Relaxed structures: In0.6875Ga0.3125As/In0.125Al0.8125Ga0.0625As0.625Sb0.375 on InP(001)

Each layer is strained to the substrate's lattice, and an alloy is one quasirandom cell.

Bulk In0.125Al0.8125Ga0.0625As0.625Sb0.375, strained in its (001) plane (13 Al, 10 As, 1 Ga, 2 In and 6 Sb atoms), relaxed in r2SCAN+rVV10:
32
Lattice="8.3226 0 0 0 8.3226 0 0 0 11.8181" pbc="T T T"
Al 4.196 4.027 0.655
Al 4.187 0.105 0.85
Al 8.301 4.169 0.783
Al 8.309 0.01 0.97
As 2.124 0.043 2.291
As 6.206 0.042 2.314
Sb 2.129 4.14 2.276
Sb 6.202 4.136 2.325
Al 2.207 6.353 3.738
Al 6.121 6.355 3.732
Ga 2.089 2.007 3.823
Al 6.234 1.983 3.833
As 8.307 2.042 5.201
As 4.175 2.051 5.209
As 4.176 6.276 5.225
Sb 8.312 6.262 5.197
Al 4.183 0.013 6.602
Al 4.185 4.149 6.562
Al 8.291 0.104 6.695
Al 8.289 4.041 6.651
As 2.105 0.04 7.896
As 2.104 4.114 7.893
As 6.204 0.035 8.059
As 6.205 4.12 8.063
In 2.078 6.249 9.405
Al 6.228 6.256 9.398
In 2.183 2.064 9.527
Al 6.141 2.058 9.509
As 4.269 2.017 11.099
Sb 8.24 2.038 11.107
Sb 4.238 6.273 11.106
Sb 8.233 6.298 11.1

A superlattice of the two layers (20 Al, 39 As, 8 Ga, 20 In and 9 Sb atoms), relaxed in r2SCAN:
96
Lattice="8.3226 0 0 0 8.3226 0 0 0 35.7881" pbc="T T T"
In 4.152 4.155 0.603
Ga 4.15 0.024 0.718
In 0.019 4.069 0.674
In 0.022 0.061 0.85
As 6.105 0.035 2.218
As 2.108 4.145 2.225
As 6.225 4.13 2.187
As 2.23 0.021 2.259
In 6.204 6.225 3.733
In 2.153 2.105 3.844
In 6.178 2.104 3.827
In 2.13 6.224 3.8
As 8.321 2.082 5.326
As 8.3 6.248 5.276
As 4.198 6.134 5.407
As 4.171 2.195 5.499
Ga 4.187 4.2 6.92
In 8.298 4.186 6.886
In 4.187 8.294 6.887
In 8.294 8.305 6.872
As 2.181 4.265 8.337
As 6.141 4.166 8.43
As 2.077 8.227 8.401
As 6.241 0.002 8.492
In 2.113 2.096 9.819
Ga 6.197 2.088 9.831
Ga 2.119 6.237 9.811
Ga 6.211 6.239 9.821
As 0.004 6.202 11.114
As 8.219 2.12 11.209
As 4.165 6.314 11.244
As 4.253 2.005 11.335
Ga 4.187 8.299 12.727
In 8.302 8.294 12.682
In 4.184 4.185 12.801
In 8.296 4.192 12.786
As 2.167 8.314 14.139
As 6.159 8.285 14.195
As 2.072 4.167 14.333
As 6.247 4.185 14.392
In 2.083 2.012 15.803
In 6.238 2.008 15.826
In 2.099 6.308 15.825
In 6.221 6.306 15.9
As 0.009 2.009 17.417
As 4.15 2.016 17.402
As 0.023 6.313 17.439
As 4.134 6.295 17.475
Al 4.148 4.127 18.658
Al 0.011 4.157 18.656
Al 0.011 0.005 18.887
Al 4.146 0.029 18.867
As 6.226 0.023 20.235
Sb 6.234 4.142 20.218
As 2.093 0.022 20.282
Sb 2.086 4.148 20.26
Al 6.237 1.981 21.735
Al 2.177 6.348 21.722
Al 6.144 6.346 21.66
Ga 2.081 1.999 21.777
As 8.292 2.041 23.137
As 4.186 2.051 23.132
As 4.188 6.272 23.15
Sb 8.295 6.261 23.174
Al 4.191 0.012 24.531
Al 4.191 4.147 24.487
Al 8.284 0.112 24.642
Al 8.283 4.031 24.593
As 2.108 0.043 25.829
As 2.107 4.111 25.815
As 6.203 0.038 26.003
As 6.202 4.117 25.993
In 2.075 6.242 27.331
Al 6.231 6.249 27.324
Al 6.142 2.066 27.44
In 2.179 2.072 27.461
As 4.272 2.029 29.02
Sb 8.234 2.064 29.044
Sb 4.243 6.263 29.024
Sb 8.229 6.277 29.031
Al 4.208 4.027 30.406
Al 4.198 0.107 30.56
Al 8.291 4.173 30.58
Al 8.304 0.01 30.683
As 2.13 0.043 31.966
As 6.207 0.045 32.031
Sb 2.152 4.138 32.035
Sb 6.178 4.137 32.126
Al 2.236 6.392 33.438
Ga 2.104 1.964 33.533
Al 6.101 6.396 33.49
Al 6.232 1.944 33.597
As 0.021 1.994 34.885
Sb 0.021 6.299 34.851
As 4.15 1.94 34.959
As 4.152 6.399 34.979
